Relaxed surfaces of AgCu2AsTe4 (I-42m)

Miller indices refer to the conventional cell with roughly a = 6.2 Å, c = 12.0 Å. A slab's termination, or an adsorbate's site, needn't be the most stable one. Unless it was free, the lattice is the bulk crystal's, which may come from another functional.

A (112) slab with H added as an adsorbate (Ag3As3Cu6HTe12), relaxed in r2SCAN+rVV10 with the first 16 atoms held:
25
Lattice="7.2891 0 0 0 8.6701 0 0 0 22.3309" pbc="T T F"
As 0.123 4.335 5.64
Ag 0.026 0 6.45
Cu 3.694 2.255 6.481
Cu 3.694 6.415 6.481
Te 4.974 4.335 6.648
Te 4.653 0 6.674
Te 1.266 2.329 6.893
Te 1.266 6.342 6.893
As 4.711 0 9.435
Cu 1.066 2.168 9.435
Ag 4.711 4.335 9.435
Cu 1.066 6.503 9.435
Te 2.159 0 10.168
Te 2.087 4.335 10.265
Te 6.01 2.107 10.396
Te 6.01 6.563 10.396
Cu 5.73 2.232 12.935
As 2.135 4.336 12.914
Cu 5.73 6.437 12.935
Ag 2.212 8.667 12.954
Te 6.79 -0.001 13.669
Te 6.908 4.335 13.738
Te 3.408 2.295 13.933
Te 3.411 6.374 13.938
H 6.87 8.669 15.336

A (112) slab with H added as an adsorbate (Ag3As3Cu6HTe12), relaxed in r2SCAN+rVV10 with the first 16 atoms held:
25
Lattice="7.2891 0 0 0 8.6701 0 0 0 22.3309" pbc="T T F"
As 0.123 4.335 5.64
Ag 0.026 0 6.45
Cu 3.694 2.255 6.481
Cu 3.694 6.415 6.481
Te 4.974 4.335 6.648
Te 4.653 0 6.674
Te 1.266 2.329 6.893
Te 1.266 6.342 6.893
As 4.711 0 9.435
Cu 1.066 2.168 9.435
Ag 4.711 4.335 9.435
Cu 1.066 6.503 9.435
Te 2.159 0 10.168
Te 2.087 4.335 10.265
Te 6.01 2.107 10.396
Te 6.01 6.563 10.396
H 6.518 0.715 12.564
Cu 5.727 2.189 12.934
As 2.178 4.268 12.914
Cu 5.828 6.406 12.952
Ag 2.161 8.544 12.981
Te 6.953 4.266 13.741
Te 3.399 2.192 13.925
Te 3.478 6.298 13.916
Te 6.824 8.519 14.045
